Relaxed surfaces of ThYB5 (Pc)

Miller indices refer to the conventional cell with roughly a = 7.2 Å, b = 7.2 Å, c = 7.2 Å, beta = 102.3°. A slab's termination, or an adsorbate's site, needn't be the most stable one. Unless it was free, the lattice is the bulk crystal's, which may come from another functional.

A (111) slab (60 B, 12 Th and 12 Y atoms), relaxed in r2SCAN with the first 28 atoms held:
84
Lattice="10.1899 0 0 4.0065 9.416 0 0 0 26.1326" pbc="T T F"
B 10.048 3.056 11.642
B 8.944 0.329 11.677
Th 7.738 4.503 11.744
Y 1.338 0.856 11.845
Th 6.302 0.996 11.784
B 1.591 3.476 12.009
B 10.544 4.772 11.98
B 3.632 8.209 11.98
B 12.01 8.241 11.973
B 8.922 1.939 12.373
Y 2.622 5.875 12.808
B 3.703 1.489 13.031
B 5.703 6.195 13.034
B 4.855 7.661 12.968
B 2.691 2.847 13.088
B 10.006 6.043 13.062
B 10.743 7.757 13.078
Th 7.847 7.967 13.164
B 7.802 2.433 13.78
B 4.888 0.907 14.116
B 6.899 5.62 14.111
B 8.716 5.574 14.141
Th 5.081 3.586 14.2
B 10.184 9.02 14.171
Y 10.314 3.451 14.256
Y 12.839 9.285 14.289
B 6.648 1.328 14.491
B 7.794 4.058 14.461
Th 11.534 4.3 8.037
B 5.028 6.451 7.995
Th 12.999 7.813 8.027
B 3.86 3.624 8.094
Y 6.357 4.244 8.124
B 6.631 6.838 8.214
B 5.468 8.028 8.243
B 4.668 2.185 8.269
B 2.996 2.257 8.335
B 3.878 5.29 8.534
B 6.015 1.432 8.823
B 7.926 6.164 8.984
Y 7.68 9.232 8.966
B 6.822 0.076 9.223
B 1.639 1.675 9.204
B 8.808 4.758 9.168
B 4.939 9.395 9.186
Th 8.95 1.894 9.4
B 2.727 5.793 9.957
B 11.31 2.948 10.324
B 10.004 4.248 10.263
Th 10.202 6.919 10.333
B 13.852 8.923 10.305
B 12.019 8.954 10.271
B 11.763 4.679 10.647
Y 5.233 6.754 10.554
B 12.914 7.413 10.626
Y 3.798 3.307 10.666
Th 2.571 1.045 15.459
B 7.831 6.381 15.514
B 8.947 9.11 15.484
Th 5.167 7.067 15.564
Y 10.447 6.92 15.707
B 5.416 1.426 15.822
B 8.707 4.85 15.848
B 6.881 4.866 15.818
B 6.689 0.125 15.855
B 7.831 7.981 16.234
Y 7.745 2.485 16.584
B 9.934 4.265 16.812
B 4.856 2.695 16.917
B 5.585 4.408 16.941
B 11.866 8.992 16.937
Th 2.731 4.588 17.128
B 10.665 2.859 17.224
B 12.731 7.578 17.166
B 6.638 8.485 17.654
B 3.517 2.119 17.833
B 1.842 2.171 17.9
B 5.045 5.737 17.94
Y 5.15 0.137 17.981
Y 7.636 5.954 17.993
B 3.864 6.924 17.992
B 2.676 0.732 18.118
Th 10.244 0.135 18.25
B 5.493 7.317 18.22

A (100) slab (40 B, 8 Th and 8 Y atoms), relaxed in r2SCAN with the first 16 atoms held:
56
Lattice="7.2181 0 0 0 7.2534 0 0 0 28.6071" pbc="T T F"
B 1.778 0.004 12.117
B 5.441 3.631 12.117
Y 0.466 2.241 12.602
Y 6.752 5.868 12.602
Y 4.019 1.363 12.653
Y 3.199 4.989 12.653
B 1.691 0.127 13.775
B 5.527 3.754 13.775
B 1.807 1.446 14.833
B 5.411 5.073 14.833
Th 6.751 0.224 15.876
Th 4.08 2.914 15.942
Th 0.467 3.851 15.876
Th 3.138 6.54 15.942
B 1.799 1.54 16.539
B 5.419 5.167 16.539
B 5.404 3.607 7.916
B 1.814 7.234 7.916
Th 4.026 1.39 8.796
Th 0.411 2.225 8.787
Th 3.192 5.017 8.796
Th 6.807 5.852 8.787
B 5.415 3.621 9.548
B 1.803 7.247 9.548
B 0.555 0.275 10.797
B 6.06 0.653 10.812
B 2.083 1.246 10.822
B 5.685 2.369 10.847
B 2.458 2.968 10.814
B 4.166 3.342 10.83
B 6.663 3.902 10.797
B 1.158 4.279 10.812
B 5.136 4.873 10.822
B 1.533 5.996 10.847
B 4.76 6.595 10.814
B 3.052 6.969 10.83
B 0.547 1.831 17.844
B 2.072 2.8 17.839
B 6.671 5.458 17.844
B 5.146 6.427 17.839
B 1.521 0.301 17.872
B 4.755 0.889 17.918
B 3.042 1.272 17.87
B 6.062 2.211 17.904
B 5.697 3.928 17.872
B 2.463 4.516 17.918
B 4.176 4.899 17.87
B 1.156 5.838 17.904
B 1.794 1.546 19.138
B 5.424 5.172 19.138
Y 6.804 0.144 19.728
Y 0.414 3.771 19.728
Y 3.988 2.974 19.752
Y 3.23 6.601 19.752
B 1.807 1.652 20.722
B 5.411 5.279 20.722

A (11-1) slab (60 B, 12 Th and 12 Y atoms), relaxed in r2SCAN with the first 28 atoms held:
84
Lattice="9.0441 0 0 -4.4735 9.1554 0 0 0 28.1647" pbc="T T F"
Y 2.84 2.898 12.25
B 0.994 0.902 12.498
B 0.202 2.532 12.465
B 1.495 5.196 12.461
B 3.279 5.522 12.531
B 8.254 1.049 12.797
B 2.082 6.866 12.805
Th -0.699 6.725 13.119
Th 6.701 3.31 13.156
B 2.204 0.133 13.343
B 0.437 4.057 13.289
Y 4.532 7.767 13.301
B 4.489 4.889 13.483
B 7.195 0.523 14.103
B 1.873 8.017 14.102
B 4.479 3.757 14.745
B -2.28 8.339 14.748
Th 4.416 0.834 14.796
B -0.412 4.462 14.9
Y 2.247 5.3 14.948
Y 0.555 1.812 14.975
B 6.96 1.693 15.382
B 0.813 7.474 15.389
B -1.014 7.627 15.648
B 5.745 3.057 15.654
B -1.473 3.345 15.739
B -0.204 6 15.701
Th 6.06 5.729 15.914
Y -1.728 6.428 8.081
B 5.524 4.449 8.205
B 4.807 5.926 8.203
B -2.911 8.697 8.203
B -1.27 9.018 8.23
B 2.103 1.073 8.471
B 3.891 4.592 8.526
Th 8.5 1.057 8.737
Th 2.341 6.74 8.743
B 5.026 7.531 8.826
Y 4.478 2.11 8.895
B 6.783 3.675 8.937
B 0.01 8.4 9.072
B 1.898 2.33 9.644
B 2.734 3.984 9.651
B 0.045 7.148 10.209
B 6.797 2.642 10.268
Th -0.013 4.278 10.361
B 4.141 7.946 10.448
Y 5.186 5.327 10.715
Y -2.2 8.737 10.665
B 0.84 1.776 10.941
B 2.509 5.148 10.934
B 8.036 1.933 11.2
B 1.29 6.508 11.186
B 8.85 0.314 11.252
B 3.095 6.813 11.285
Th 6.081 0.024 11.411
Y 2.824 8.586 16.775
B 5.964 1.735 16.904
B 0.189 8.225 16.906
B 7.741 2.081 17.01
B 0.979 6.604 16.959
B -0.822 6.742 17.238
B 6.538 3.415 17.255
Th 3.716 3.245 17.454
Th -2.386 9.029 17.486
B 4.92 0.585 17.744
Y -0.054 4.305 17.757
B 2.162 5.865 17.899
B -0.114 1.523 18.076
B 6.293 4.574 18.545
B -1.905 6.243 18.544
B -0.026 0.257 19.183
B 2.205 4.792 19.199
B 3.982 1.038 19.349
Y 6.63 1.837 19.348
Th 4.492 6.485 19.35
Y 0.461 7.514 19.341
B 5.158 3.954 19.697
B -2.098 7.505 19.73
B 4.267 2.609 20.018
B 3.511 4.093 20.014
B -3.207 8.724 20.001
B -1.543 9.019 20.029
Th 1.652 2.192 20.298

A (011) slab (60 B, 12 Th and 12 Y atoms), relaxed in r2SCAN with the first 34 atoms held:
84
Lattice="7.1926 0 0 -1.5675 10.1121 0 0 0 30.4814" pbc="T T F"
Th 4.188 2.756 12.555
Th 3.266 9.133 12.561
B 5.773 5.334 12.865
B 5.501 7.18 12.875
Y 0.644 3.363 13.171
Y -0.28 9.652 13.178
B 6.285 1.179 13.802
B 5.656 4.368 14.315
B 5.099 8.072 14.34
Th 3.405 5.903 14.428
B 5.883 2.627 14.722
B 4.797 9.817 14.739
B 2.65 3.286 15.008
Y -0.14 6.508 15.046
B 1.866 8.346 15.005
B 4.336 3.486 15.201
B 3.552 8.535 15.208
B -0.314 3.882 15.574
B -1.098 8.9 15.612
Th 4.05 0.828 15.749
B 1.331 4.111 15.684
B 0.548 9.005 15.842
B 5.385 4.735 16.075
B 4.873 7.632 16.074
Y 0.504 1.435 16.28
B 5.581 2.993 16.474
B 4.602 9.385 16.474
B 4.989 6.164 17.012
Th 3.266 3.981 17.616
Th 2.621 7.716 17.61
B 5.773 0.182 17.92
B 5.501 2.028 17.93
Y -0.28 4.5 18.233
Y -0.924 8.323 18.227
B 0.281 0.582 8.124
B 0.043 2.116 8.124
Y 0.674 8.408 8.234
Y 1.316 4.608 8.329
B -0.629 6.359 8.959
B 5.714 9.474 9.221
Th 5.108 0.966 9.328
B 6.65 3.156 9.263
B 5.913 7.766 9.642
B 6.388 4.856 9.677
B 2.685 8.492 9.944
B 3.457 3.393 9.965
B 5.132 3.603 10.086
B 4.373 8.644 10.079
Y 1.491 1.543 10.189
B -0.303 9.018 10.528
B 0.461 3.924 10.588
Th 4.112 6.002 10.572
B 1.343 9.206 10.62
B 2.123 4.065 10.76
B 6.432 2.687 11.04
B 5.395 9.87 11.035
Y 0.536 6.565 11.303
B 6.152 4.415 11.427
B 5.58 8.153 11.42
B 6.542 1.2 11.937
B 4.731 6.14 18.879
Th 3.388 0.756 19.433
B 5.107 2.934 19.38
B 4.103 9.314 19.369
B 4.81 4.648 19.79
B 4.316 7.6 19.773
Y -0.155 1.353 20.137
B 1.883 3.179 20.11
B 1.098 8.244 20.123
B 3.564 3.397 20.236
B 2.772 8.442 20.262
B 6.099 3.729 20.735
B 5.309 8.848 20.711
B 0.551 3.909 20.839
B -0.222 9.051 20.76
Th 2.548 5.791 20.877
B 4.873 2.479 21.138
B 3.794 9.693 21.149
Y 6.14 6.381 21.286
B 4.57 4.169 21.54
B 3.964 7.989 21.541
B 4.649 0.962 21.831
Th 2.715 2.611 22.533
Th 1.75 9 22.6
